Relaxed structures from a DFT study of an adatom of Hf on free-standing monolayer 2H-WSe2

They can include metastable forms and reference structures, such as a clean host or a free molecule. Learned potentials proposed many of the starting structures, and made any amorphous part.

A slab (HfSe72W36), relaxed in HSE06:
109
Lattice="19.7233 0 0 -9.8616 17.0809 0 0 0 19" pbc="T T F"
Se -0.027 1.883 6.493
Se 3.243 1.91 6.611
Se 6.562 1.9 6.636
Se 16.431 1.901 6.619
Se 1.632 4.699 6.611
Se 4.916 4.735 6.638
Se -1.657 4.797 6.562
Se 14.781 4.751 6.636
Se -3.295 7.604 6.635
Se 0.005 7.607 6.618
Se 3.283 7.579 6.636
Se 13.143 7.594 6.648
Se -4.929 10.439 6.643
Se -1.638 10.447 6.635
Se 1.653 10.445 6.641
Se 11.505 10.431 6.648
Se -6.567 13.271 6.635
Se -3.276 13.285 6.635
Se 0.014 13.292 6.644
Se 9.862 13.271 6.636
Se -8.179 16.093 6.561
Se -4.914 16.127 6.618
Se -1.632 16.136 6.641
Se 4.946 16.14 6.645
Se 8.219 16.127 6.619
Se 9.858 1.903 6.652
Se 13.156 1.913 6.652
Se 8.208 4.742 6.652
Se 11.497 4.746 6.653
Se 6.567 7.583 6.652
Se 9.853 7.586 6.654
Se 4.934 10.432 6.652
Se 8.216 10.43 6.653
Se 3.303 13.291 6.652
Se 6.591 13.283 6.652
Se 1.657 16.142 6.652
W 0.094 0.025 8.185
W 1.507 2.765 8.245
W -1.578 2.914 8.186
W 6.573 0.001 8.293
W 9.867 0.004 8.309
W 13.169 0.01 8.311
W 16.458 0.013 8.284
W 4.893 2.833 8.285
W 8.202 2.843 8.309
W 11.504 2.85 8.315
W 14.806 2.873 8.299
W -3.281 5.692 8.283
W -0.02 5.682 8.255
W 3.257 5.667 8.285
W 6.556 5.682 8.308
W 9.852 5.69 8.316
W 13.147 5.698 8.31
W -4.931 8.543 8.305
W -1.641 8.544 8.289
W 1.644 8.538 8.293
W 4.92 8.527 8.309
W 8.21 8.533 8.316
W 11.501 8.537 8.313
W -6.572 11.385 8.306
W -3.282 11.39 8.3
W 0.007 11.391 8.301
W 3.294 11.389 8.309
W 6.577 11.384 8.315
W 9.865 11.383 8.31
W -8.216 14.241 8.283
W -4.926 14.234 8.289
W -1.637 14.237 8.301
W 1.656 14.241 8.309
W 4.951 14.246 8.311
W 8.248 14.231 8.299
W -6.593 17.069 8.254
Se 3.18 1.878 9.918
Se -1.604 4.727 9.94
Se 1.573 4.659 9.917
Se 0.001 7.572 9.938
Se -4.947 16.142 9.938
Se -8.213 16.176 9.941
Se 6.536 1.893 9.958
Se 9.852 1.9 9.971
Se 13.165 1.912 9.967
Se 16.487 1.921 9.958
Se 4.891 4.721 9.956
Se 8.199 4.737 9.973
Se 11.503 4.747 9.975
Se 14.804 4.764 9.963
Se -3.275 7.585 9.953
Se 3.264 7.56 9.958
Se 6.559 7.578 9.973
Se 9.855 7.587 9.977
Se 13.151 7.595 9.971
Se -4.924 10.442 9.965
Se -1.637 10.436 9.959
Se 1.645 10.432 9.962
Se 4.928 10.428 9.971
Se 8.219 10.434 9.975
Se 11.51 10.437 9.972
Se -6.574 13.298 9.954
Se -3.286 13.291 9.959
Se 0.006 13.288 9.964
Se 3.301 13.291 9.969
Se 6.595 13.291 9.967
Se 9.884 13.285 9.963
Se -1.647 16.135 9.962
Se 1.656 16.14 9.97
Se 4.96 16.148 9.965
Se 8.265 16.164 9.957
Hf -0.579 1.562 10.486
Se 0.485 2.185 12.507

A slab (HfSe72W36, charge -1, net moment 1 μB), relaxed in HSE06:
109
Lattice="19.7233 0 0 -9.8616 17.0809 0 0 0 19" pbc="T T F"
Se 3.289 1.899 6.896
Se 6.572 1.899 6.893
Se 9.862 1.897 6.884
Se 13.151 1.899 6.893
Se 16.435 1.899 6.896
Se -1.643 4.731 6.909
Se 1.643 4.731 6.909
Se 4.931 4.742 6.893
Se 8.218 4.744 6.884
Se 11.506 4.744 6.884
Se 14.793 4.742 6.893
Se -3.285 7.59 6.89
Se 0 7.584 6.894
Se 3.285 7.59 6.89
Se 6.574 7.592 6.884
Se 9.862 7.592 6.884
Se 13.149 7.592 6.884
Se -4.931 10.441 6.89
Se -1.644 10.438 6.89
Se 1.644 10.438 6.89
Se 4.931 10.441 6.89
Se 8.22 10.44 6.893
Se 11.504 10.44 6.893
Se -6.586 13.292 6.908
Se -3.293 13.289 6.894
Se 0 13.286 6.89
Se 3.294 13.289 6.894
Se 6.586 13.293 6.909
Se 9.861 13.283 6.896
Se -4.943 16.138 6.909
Se -1.646 16.131 6.89
Se 1.646 16.131 6.89
Se 4.943 16.138 6.909
Se 0.001 1.872 6.955
Se -8.241 16.145 6.955
Se 8.241 16.145 6.955
W 9.862 0.002 8.546
W 8.223 2.849 8.545
W 11.501 2.849 8.545
W 6.579 5.696 8.545
W 9.862 5.694 8.543
W 13.145 5.696 8.545
W -1.642 8.54 8.55
W 1.642 8.54 8.55
W 4.933 8.539 8.547
W 8.218 8.535 8.545
W 11.506 8.536 8.545
W 14.791 8.539 8.547
W -3.286 11.389 8.55
W 0 11.387 8.549
W 3.287 11.389 8.55
W -1.645 14.232 8.55
W 1.645 14.233 8.55
W 0 0 8.648
W 3.294 0.035 8.575
W 6.58 0.002 8.553
W 13.143 0.002 8.553
W 16.429 0.035 8.575
W 1.677 2.835 8.575
W 4.93 2.846 8.557
W 14.794 2.846 8.557
W 18.047 2.834 8.576
W 0.001 5.694 8.563
W 3.292 5.697 8.553
W 16.431 5.698 8.553
W 6.573 11.381 8.553
W 9.862 11.388 8.557
W 13.15 11.381 8.553
W -4.931 14.234 8.562
W 4.931 14.235 8.563
W 8.245 14.212 8.575
W 11.479 14.21 8.575
Se 6.584 1.902 10.21
Se 9.862 1.9 10.206
Se 13.139 1.902 10.21
Se 8.221 4.746 10.204
Se 11.503 4.746 10.204
Se -1.655 4.755 10.219
Se 1.655 4.755 10.219
Se 4.94 4.751 10.21
Se 14.784 4.751 10.21
Se -3.289 7.596 10.209
Se 0 7.596 10.214
Se 3.289 7.596 10.209
Se 6.576 7.59 10.206
Se 9.862 7.588 10.204
Se 13.147 7.591 10.206
Se -4.928 10.435 10.209
Se -1.643 10.439 10.208
Se 1.643 10.438 10.208
Se 4.928 10.435 10.209
Se 8.217 10.428 10.21
Se 11.506 10.428 10.21
Se -6.57 13.27 10.219
Se -3.283 13.283 10.213
Se 0 13.285 10.208
Se 3.283 13.283 10.213
Se 6.571 13.27 10.219
Se -4.916 16.136 10.218
Se -1.639 16.131 10.208
Se 1.639 16.131 10.209
Se 4.916 16.136 10.219
Se 3.308 1.909 10.254
Se 16.416 1.909 10.254
Se 0 1.954 10.287
Se 9.862 13.262 10.253
Se -8.169 16.103 10.285
Se 8.169 16.104 10.286
Hf 0 -0.001 12.116

A slab (HfSe72W36, charge -2, net moment 2 μB), relaxed in HSE06:
109
Lattice="19.7233 0 0 -9.8616 17.0809 0 0 0 19" pbc="T T F"
Se 6.569 1.883 7.148
Se 9.868 1.883 7.148
Se 4.923 4.74 7.133
Se 8.218 4.738 7.12
Se 11.513 4.74 7.133
Se 3.271 7.593 7.149
Se 6.568 7.595 7.12
Se 9.868 7.595 7.12
Se 13.166 7.593 7.149
Se 8.218 10.448 7.133
Se 4.921 10.452 7.148
Se 11.516 10.452 7.148
Se 3.27 1.89 7.196
Se 13.168 1.89 7.196
Se 1.627 4.732 7.197
Se 14.81 4.732 7.197
Se -3.273 7.564 7.184
Se -0.013 7.564 7.184
Se -4.925 10.441 7.166
Se -1.643 10.428 7.178
Se 1.639 10.441 7.166
Se -6.589 13.31 7.181
Se -3.294 13.289 7.177
Se 0.008 13.289 7.177
Se 3.303 13.31 7.182
Se 6.576 13.305 7.195
Se 9.861 13.305 7.195
Se -4.959 16.134 7.182
Se -1.643 16.126 7.166
Se 1.673 16.134 7.183
Se -0.001 1.899 7.27
Se 16.438 1.899 7.271
Se -1.644 4.618 7.334
Se 8.218 16.13 7.266
Se -8.325 16.196 7.33
Se 5.038 16.196 7.331
W 8.218 2.847 8.792
W 4.946 2.857 8.814
W 11.491 2.857 8.814
W 3.303 5.701 8.814
W 6.579 5.696 8.78
W 9.858 5.696 8.78
W 13.134 5.701 8.814
W -4.922 8.542 8.826
W -1.643 8.534 8.847
W 1.635 8.542 8.826
W 4.931 8.541 8.792
W 8.218 8.536 8.78
W 11.506 8.541 8.792
W -6.568 11.394 8.825
W -3.287 11.387 8.831
W 0 11.387 8.831
W 3.282 11.394 8.825
W 6.576 11.371 8.814
W 9.861 11.371 8.814
W -4.935 14.237 8.845
W -1.643 14.234 8.831
W 1.649 14.237 8.845
W -3.29 17.073 8.825
W 0.003 17.073 8.826
W 3.315 0.024 8.877
W 13.122 0.024 8.878
W 1.694 2.874 8.887
W 14.743 2.874 8.888
W 0.034 5.704 8.879
W 16.403 5.704 8.879
W 4.937 14.201 8.876
W 8.219 14.178 8.885
W 11.5 14.2 8.875
W 16.624 0.104 8.991
W 19.537 0.104 8.99
W 18.08 2.63 8.996
Se 8.218 4.752 10.441
Se 6.581 7.588 10.441
Se 9.856 7.588 10.441
Se 3.366 1.917 10.524
Se 6.593 1.906 10.467
Se 9.844 1.906 10.467
Se 13.071 1.917 10.525
Se -1.643 4.712 10.515
Se 1.699 4.801 10.524
Se 4.96 4.761 10.464
Se 11.477 4.762 10.465
Se 14.737 4.801 10.525
Se -3.293 7.609 10.519
Se 0.006 7.609 10.519
Se 3.304 7.603 10.467
Se 13.133 7.603 10.467
Se -4.933 10.437 10.487
Se -1.643 10.442 10.494
Se 1.646 10.437 10.487
Se 4.93 10.419 10.467
Se 8.218 10.406 10.464
Se 11.507 10.419 10.467
Se 6.552 13.211 10.522
Se 9.885 13.211 10.522
Se -6.562 13.272 10.517
Se -3.283 13.283 10.494
Se -0.003 13.283 10.494
Se 3.275 13.272 10.517
Se -8.245 16.148 10.511
Se -4.912 16.128 10.518
Se -1.643 16.134 10.487
Se 1.625 16.128 10.518
Se 4.959 16.148 10.512
Se 0.279 2.06 10.893
Se 16.154 2.061 10.9
Se 8.218 15.821 10.873
Hf 18.079 0.953 11.88

A slab (HfSe72W36, charge -1, net moment 1 μB), relaxed in HSE06:
109
Lattice="19.7233 0 0 -9.8616 17.0809 0 0 0 19" pbc="T T F"
Se -0.032 1.88 6.47
Se 16.397 1.88 6.541
Se -1.661 4.806 6.509
Se -8.174 16.086 6.509
Se 8.184 16.107 6.542
Se 3.239 1.895 6.577
Se 6.547 1.892 6.606
Se 9.842 1.894 6.618
Se 13.137 1.902 6.611
Se 1.617 4.705 6.577
Se 4.901 4.728 6.608
Se 8.192 4.733 6.62
Se 11.481 4.736 6.615
Se 14.768 4.739 6.59
Se -3.307 7.599 6.591
Se -0.007 7.602 6.583
Se 3.268 7.571 6.606
Se 6.551 7.575 6.62
Se 9.838 7.578 6.618
Se 13.129 7.585 6.608
Se -4.942 10.431 6.603
Se -1.651 10.441 6.598
Se 1.639 10.437 6.607
Se 4.918 10.424 6.618
Se 8.198 10.422 6.615
Se 11.489 10.425 6.608
Se -6.577 13.264 6.59
Se -3.288 13.277 6.598
Se -0.002 13.284 6.609
Se 3.283 13.28 6.613
Se 6.573 13.274 6.612
Se 9.844 13.267 6.59
Se -4.925 16.12 6.582
Se -1.647 16.128 6.607
Se 1.637 16.131 6.613
Se 4.919 16.125 6.599
W -1.641 2.89 8.117
W -9.822 17.063 8.118
W 16.443 0.004 8.224
W 1.516 2.773 8.222
W 14.803 2.852 8.248
W -0.029 5.683 8.217
W 16.429 5.685 8.23
W -4.938 14.226 8.25
W 8.228 14.241 8.249
W 11.494 14.232 8.23
W -6.598 17.061 8.217
W 13.149 0 8.268
W 4.88 2.826 8.255
W 8.189 2.834 8.276
W 11.491 2.841 8.276
W 3.244 5.661 8.255
W 6.542 5.675 8.277
W 9.839 5.682 8.28
W 13.134 5.686 8.266
W -1.654 8.538 8.25
W 1.629 8.533 8.26
W 4.905 8.522 8.277
W 8.196 8.527 8.28
W 11.487 8.53 8.272
W 14.78 8.534 8.263
W -3.296 11.382 8.262
W -0.008 11.383 8.266
W 3.278 11.382 8.275
W 6.562 11.378 8.277
W 9.848 11.378 8.267
W 13.137 11.379 8.263
W -1.651 14.229 8.266
W 1.64 14.232 8.273
W 4.931 14.234 8.268
W -3.301 17.072 8.26
W -0.009 17.075 8.274
Se 3.169 1.868 9.895
Se 6.523 1.884 9.925
Se 9.842 1.891 9.936
Se 13.161 1.902 9.922
Se 16.498 1.899 9.908
Se -1.623 4.703 9.879
Se 1.559 4.657 9.895
Se 4.877 4.713 9.924
Se 8.188 4.73 9.938
Se 11.494 4.738 9.935
Se 14.798 4.746 9.911
Se -3.289 7.571 9.909
Se -0.017 7.565 9.902
Se 3.25 7.554 9.925
Se 6.546 7.573 9.938
Se 9.844 7.581 9.938
Se 13.139 7.584 9.927
Se -4.94 10.433 9.923
Se -1.654 10.427 9.921
Se 1.63 10.426 9.928
Se 4.915 10.425 9.936
Se 8.206 10.432 9.936
Se 11.494 10.434 9.927
Se -6.593 13.294 9.908
Se -3.302 13.281 9.921
Se -0.009 13.28 9.929
Se 3.287 13.285 9.933
Se 6.585 13.294 9.922
Se 9.866 13.29 9.911
Se -4.962 16.131 9.901
Se -1.661 16.126 9.928
Se 1.643 16.132 9.932
Se 4.95 16.143 9.912
Se -8.243 16.17 9.879
Se 8.251 16.187 9.908
Hf -0.47 1.631 10.368
Se 0.419 2.159 12.53

A slab (HfSe72W36, charge +2, net moment 2 μB), relaxed in rev-vdW-DF2:
109
Lattice="19.8263 0 0 -9.9132 17.1701 0 0 0 19" pbc="T T F"
Se 3.301 1.905 7.017
Se 6.602 1.911 6.992
Se 9.908 1.908 6.973
Se 13.213 1.907 6.978
Se 16.509 1.901 6.985
Se -1.656 4.765 6.983
Se 1.661 4.754 7.002
Se 4.956 4.761 6.992
Se 8.256 4.766 6.972
Se 11.558 4.766 6.963
Se 14.863 4.764 6.97
Se -3.306 7.63 6.96
Se 0.004 7.62 6.978
Se 3.308 7.625 6.979
Se 6.607 7.626 6.973
Se 9.907 7.626 6.963
Se 13.212 7.627 6.958
Se -4.958 10.491 6.96
Se -1.65 10.493 6.965
Se 1.658 10.493 6.974
Se 4.961 10.494 6.979
Se 8.258 10.489 6.978
Se 11.558 10.489 6.97
Se 9.901 13.346 6.986
Se -6.614 13.352 6.983
Se -3.311 13.362 6.978
Se 0.004 13.359 6.974
Se 3.319 13.362 6.989
Se 6.624 13.362 7.008
Se -4.965 16.23 7.001
Se -1.655 16.221 6.979
Se 1.656 16.218 6.978
Se 4.972 16.224 7.007
Se 0.002 1.898 7.053
Se -8.268 16.221 7.053
Se 8.279 16.226 7.052
W 9.911 5.721 8.649
W 13.208 5.723 8.645
W -1.657 8.583 8.648
W 11.561 8.576 8.646
W 14.865 8.581 8.642
W -3.307 11.443 8.648
W 0.001 0 8.743
W 3.328 0.013 8.717
W 6.616 0.004 8.675
W 9.915 0.003 8.659
W 13.211 0.007 8.67
W 16.519 0.034 8.705
W 1.676 2.874 8.717
W 4.961 2.863 8.69
W 8.263 2.865 8.662
W 11.559 2.866 8.654
W 14.858 2.865 8.668
W 18.123 2.868 8.678
W 0 5.716 8.671
W 3.312 5.727 8.675
W 6.613 5.722 8.663
W 16.509 5.731 8.652
W 1.655 8.584 8.658
W 4.961 8.584 8.659
W 8.262 8.576 8.655
W 0.001 11.447 8.652
W 3.309 11.446 8.662
W 6.612 11.436 8.67
W 9.911 11.434 8.668
W 13.218 11.431 8.652
W -4.963 14.311 8.671
W -1.651 14.31 8.658
W 1.655 14.311 8.662
W 4.966 14.313 8.685
W 8.29 14.288 8.705
W 11.546 14.259 8.678
Se 9.915 1.91 10.342
Se 13.198 1.917 10.348
Se -1.679 4.802 10.348
Se 8.268 4.773 10.343
Se 11.561 4.774 10.334
Se 14.853 4.786 10.337
Se -3.313 7.64 10.331
Se -0.005 7.64 10.338
Se 3.308 7.644 10.346
Se 6.613 7.63 10.342
Se 9.915 7.624 10.334
Se 13.215 7.629 10.327
Se -4.952 10.48 10.331
Se -1.654 10.491 10.33
Se 1.649 10.494 10.339
Se 4.954 10.486 10.347
Se 8.26 10.47 10.348
Se 11.572 10.469 10.337
Se -6.593 13.314 10.348
Se -3.299 13.344 10.338
Se 0 13.35 10.339
Se 3.3 13.351 10.35
Se -1.639 16.212 10.346
Se 1.645 16.216 10.347
Se 3.329 1.921 10.399
Se 6.629 1.911 10.359
Se 16.483 1.936 10.383
Se -0.037 2.008 10.384
Se 1.663 4.81 10.372
Se 4.971 4.784 10.359
Se 6.603 13.329 10.364
Se 9.919 13.306 10.383
Se -8.192 16.133 10.384
Se -4.915 16.204 10.372
Se 4.932 16.223 10.364
Se 8.22 16.193 10.427
Hf 0.108 0.06 12.042

A slab (HfSe162W81, charge +2, net moment 2 μB), relaxed in r2SCAN+rVV10:
244
Lattice="29.6926 0 0 -14.8463 25.7145 0 0 0 19" pbc="T T F"
Se 6.598 1.909 7.034
Se 9.897 1.908 7.009
Se 13.196 1.907 6.997
Se 16.496 1.907 6.996
Se 19.796 1.908 7.008
Se 23.095 1.909 7.033
Se -1.655 4.758 7.048
Se 1.656 4.757 7.05
Se 4.952 4.759 7.035
Se 8.25 4.763 7.012
Se 11.548 4.763 6.998
Se 14.846 4.763 6.993
Se 18.145 4.763 6.997
Se 21.443 4.763 7.011
Se 24.74 4.76 7.033
Se -3.302 7.615 7.019
Se 0.001 7.607 7.029
Se 3.302 7.614 7.02
Se 6.601 7.616 7.009
Se 9.899 7.619 6.999
Se 13.197 7.619 6.992
Se 16.495 7.619 6.992
Se 19.794 7.619 6.997
Se 23.092 7.617 7.008
Se -4.95 10.473 7.002
Se -1.649 10.469 7.007
Se 1.651 10.468 7.006
Se 4.951 10.473 7.003
Se 8.25 10.475 6.998
Se 11.548 10.476 6.994
Se 14.846 10.476 6.992
Se 18.144 10.476 6.993
Se 21.443 10.475 6.996
Se -6.6 13.332 6.996
Se -3.3 13.33 6.996
Se 0 13.329 6.997
Se 3.301 13.33 6.997
Se 6.601 13.332 6.997
Se 9.9 13.332 6.998
Se 13.198 13.332 6.999
Se 16.495 13.332 6.998
Se 19.793 13.333 6.997
Se -8.251 16.19 7.002
Se -4.952 16.191 6.996
Se -1.65 16.19 6.993
Se 1.651 16.19 6.994
Se 4.953 16.191 6.997
Se 8.252 16.191 7.003
Se 11.55 16.19 7.01
Se 14.846 16.189 7.012
Se 18.142 16.19 7.009
Se -9.902 19.047 7.019
Se -3.303 19.05 6.997
Se 0 19.049 6.993
Se 3.304 19.05 6.997
Se 9.903 19.048 7.02
Se 13.2 19.045 7.034
Se 16.491 19.046 7.034
Se -6.604 19.051 7.006
Se 6.605 19.051 7.008
Se -11.553 21.902 7.048
Se -8.258 21.911 7.028
Se -4.955 21.909 7.006
Se -1.651 21.908 6.996
Se 1.652 21.908 6.996
Se 4.955 21.909 7.007
Se 8.258 21.911 7.029
Se 11.554 21.903 7.049
Se -9.898 24.77 7.048
Se -6.6 24.767 7.02
Se -3.301 24.765 7.002
Se 0 24.765 6.996
Se 3.301 24.765 7.002
Se 6.601 24.766 7.019
Se 9.899 24.769 7.049
Se 0 1.909 7.091
Se 3.305 1.908 7.053
Se 26.387 1.909 7.05
Se 14.846 21.897 7.051
Se -13.193 24.76 7.091
Se 13.194 24.761 7.091
W 0.001 0 8.74
W 3.327 0.022 8.734
W 6.612 0.005 8.701
W 9.904 0.004 8.676
W 13.199 0.003 8.663
W 16.494 0.003 8.663
W 19.79 0.004 8.675
W 23.082 0.005 8.7
W 26.367 0.023 8.732
W 1.682 2.869 8.735
W 4.96 2.863 8.714
W 8.258 2.863 8.685
W 11.552 2.861 8.667
W 14.846 2.86 8.66
W 18.141 2.861 8.666
W 21.435 2.864 8.683
W 24.733 2.864 8.712
W 28.009 2.869 8.733
W 0 5.711 8.71
W 3.31 5.722 8.702
W 6.609 5.719 8.685
W 9.904 5.718 8.669
W 13.199 5.717 8.66
W 16.494 5.717 8.659
W 19.789 5.718 8.668
W 23.084 5.72 8.683
W 26.382 5.724 8.699
W -1.653 8.572 8.683
W 1.653 8.572 8.684
W 4.956 8.573 8.677
W 8.254 8.573 8.667
W 11.55 8.572 8.66
W 14.846 8.571 8.657
W 18.142 8.572 8.659
W 21.439 8.573 8.666
W 24.738 8.574 8.675
W -3.301 11.428 8.666
W 0 11.427 8.668
W 3.301 11.428 8.667
W 6.602 11.428 8.664
W 9.9 11.427 8.662
W 13.198 11.426 8.66
W 16.495 11.426 8.66
W 19.793 11.427 8.66
W 23.091 11.429 8.663
W -4.95 14.285 8.661
W -1.65 14.285 8.66
W 1.651 14.285 8.66
W 4.951 14.285 8.662
W 8.25 14.283 8.664
W 11.548 14.28 8.667
W 14.846 14.279 8.669
W 18.145 14.28 8.667
W 21.443 14.283 8.663
W -6.599 17.141 8.666
W -3.3 17.143 8.66
W 0 17.143 8.657
W 3.301 17.143 8.66
W 6.6 17.142 8.667
W 9.898 17.137 8.677
W 13.197 17.131 8.685
W 16.495 17.131 8.684
W 19.795 17.136 8.675
W -8.249 19.997 8.683
W -4.949 20.001 8.668
W -1.65 20.001 8.66
W 1.65 20.001 8.66
W 4.95 20.001 8.668
W 8.249 19.997 8.684
W 11.545 19.986 8.701
W 14.846 19.987 8.713
W 18.148 19.986 8.7
W 13.204 22.823 8.734
W 16.491 22.821 8.732
W -9.899 22.859 8.709
W -6.596 22.86 8.683
W -3.298 22.859 8.666
W 0 22.859 8.661
W 3.299 22.859 8.666
W 6.596 22.86 8.683
W 9.9 22.859 8.71
Se 9.915 1.909 10.341
Se 13.202 1.907 10.329
Se 16.491 1.907 10.329
Se 19.779 1.909 10.341
Se 8.266 4.771 10.346
Se 11.557 4.766 10.331
Se 14.847 4.765 10.326
Se 18.137 4.767 10.33
Se 21.428 4.772 10.345
Se 6.611 7.631 10.343
Se 9.906 7.624 10.332
Se 13.2 7.621 10.325
Se 16.493 7.621 10.325
Se 19.787 7.624 10.33
Se 23.082 7.631 10.341
Se -4.954 10.485 10.333
Se -1.652 10.486 10.338
Se 1.651 10.486 10.338
Se 4.954 10.485 10.335
Se 8.253 10.48 10.33
Se 11.55 10.475 10.327
Se 14.847 10.473 10.325
Se 18.143 10.475 10.326
Se 21.44 10.48 10.329
Se -6.598 13.333 10.328
Se -3.3 13.337 10.327
Se 0 13.338 10.327
Se 3.3 13.337 10.328
Se 6.599 13.333 10.329
Se 9.897 13.327 10.33
Se 13.197 13.323 10.332
Se 16.497 13.323 10.331
Se 19.796 13.327 10.329
Se -8.243 16.181 10.334
Se -4.946 16.188 10.327
Se -1.649 16.191 10.324
Se 1.649 16.191 10.324
Se 4.946 16.188 10.328
Se 8.243 16.182 10.335
Se 11.542 16.174 10.342
Se 14.847 16.171 10.346
Se 18.15 16.174 10.341
Se -6.59 19.041 10.337
Se -3.295 19.045 10.327
Se 0 19.047 10.324
Se 3.296 19.046 10.327
Se 6.591 19.041 10.338
Se -4.939 21.901 10.337
Se -1.646 21.904 10.327
Se 1.647 21.904 10.327
Se 4.939 21.902 10.338
Se -3.289 24.762 10.334
Se 0 24.762 10.328
Se 3.289 24.762 10.333
Se 3.331 1.923 10.401
Se 6.628 1.913 10.365
Se 23.066 1.914 10.363
Se 26.36 1.924 10.399
Se -0.003 1.974 10.386
Se -1.669 4.799 10.38
Se 1.667 4.799 10.38
Se 4.971 4.782 10.365
Se 24.722 4.784 10.363
Se -3.31 7.64 10.352
Se 0 7.636 10.355
Se 3.31 7.639 10.353
Se -9.885 19.028 10.352
Se 9.885 19.029 10.353
Se 13.189 19.018 10.365
Se 16.503 19.019 10.363
Se -11.523 21.87 10.378
Se -8.233 21.896 10.355
Se 8.233 21.897 10.356
Se 11.525 21.871 10.38
Se 14.847 21.867 10.4
Se -13.135 24.724 10.383
Se 13.137 24.73 10.384
Se -9.855 24.759 10.38
Se -6.575 24.761 10.352
Se 6.576 24.762 10.352
Se 9.857 24.76 10.379
Hf 0.005 -0.002 12.008

A slab (HfSe72W36, charge +1, net moment 3 μB), relaxed in rev-vdW-DF2:
109
Lattice="19.8263 0 0 -9.9132 17.1701 0 0 0 19" pbc="T T F"
Se 3.307 1.909 6.938
Se 6.607 1.909 6.932
Se 9.913 1.908 6.925
Se 13.219 1.909 6.932
Se 16.519 1.909 6.938
Se -1.654 4.763 6.943
Se 1.654 4.763 6.944
Se 4.958 4.767 6.932
Se 8.261 4.769 6.923
Se 11.565 4.769 6.923
Se 14.868 4.767 6.932
Se -3.305 7.63 6.929
Se 0 7.623 6.937
Se 3.305 7.63 6.929
Se 6.609 7.631 6.925
Se 9.913 7.63 6.923
Se 13.217 7.63 6.925
Se -4.958 10.493 6.929
Se -1.653 10.492 6.931
Se 1.653 10.492 6.931
Se 4.958 10.493 6.93
Se 8.263 10.493 6.933
Se 11.563 10.493 6.933
Se -6.615 13.355 6.944
Se -3.311 13.358 6.937
Se 0 13.355 6.931
Se 3.312 13.358 6.938
Se 6.616 13.355 6.944
Se 9.913 13.351 6.939
Se -4.961 16.221 6.944
Se -1.653 16.216 6.929
Se 1.653 16.216 6.929
Se 4.961 16.22 6.944
Se 0 1.895 6.985
Se -8.271 16.222 6.985
Se 8.271 16.222 6.985
W 3.319 0.025 8.636
W 6.615 0.004 8.616
W 9.913 0.002 8.61
W 13.211 0.003 8.616
W 16.507 0.025 8.636
W 1.682 2.861 8.636
W 4.961 2.864 8.622
W 8.264 2.865 8.608
W 11.562 2.865 8.608
W 14.865 2.863 8.622
W 18.145 2.861 8.636
W 0 5.716 8.625
W 3.311 5.726 8.616
W 6.613 5.724 8.609
W 9.913 5.723 8.605
W 13.213 5.723 8.608
W 16.515 5.726 8.616
W -1.654 8.584 8.613
W 1.654 8.584 8.613
W 4.959 8.583 8.61
W 8.263 8.581 8.609
W 11.564 8.58 8.609
W 14.868 8.583 8.61
W -3.306 11.445 8.613
W 0 11.446 8.612
W 3.306 11.445 8.614
W 6.609 11.439 8.617
W 9.913 11.442 8.622
W 13.217 11.439 8.617
W -4.962 14.311 8.625
W -1.652 14.31 8.613
W 1.652 14.31 8.613
W 4.962 14.311 8.625
W 8.276 14.283 8.637
W 11.551 14.282 8.636
W 0 0 8.676
Se 3.327 1.921 10.329
Se 6.621 1.912 10.297
Se 9.913 1.91 10.291
Se 13.205 1.912 10.297
Se 16.499 1.921 10.329
Se 0 1.969 10.342
Se -1.666 4.787 10.307
Se 1.666 4.787 10.307
Se 4.967 4.777 10.297
Se 8.265 4.771 10.29
Se 11.561 4.771 10.29
Se 14.859 4.777 10.297
Se -3.309 7.636 10.295
Se 0 7.634 10.296
Se 3.308 7.636 10.296
Se 6.611 7.629 10.291
Se 9.913 7.626 10.29
Se 13.215 7.629 10.291
Se -4.954 10.486 10.295
Se -1.652 10.493 10.294
Se 1.652 10.493 10.295
Se 4.954 10.486 10.296
Se 8.259 10.479 10.298
Se 11.567 10.479 10.298
Se -6.6 13.333 10.307
Se 6.6 13.333 10.308
Se 9.913 13.328 10.329
Se -3.301 13.352 10.297
Se 0 13.353 10.294
Se 3.301 13.352 10.297
Se -8.208 16.185 10.341
Se -4.934 16.219 10.307
Se -1.646 16.217 10.295
Se 1.645 16.217 10.295
Se 4.934 16.219 10.307
Se 8.208 16.186 10.342
Hf 0.001 -0.001 12.077
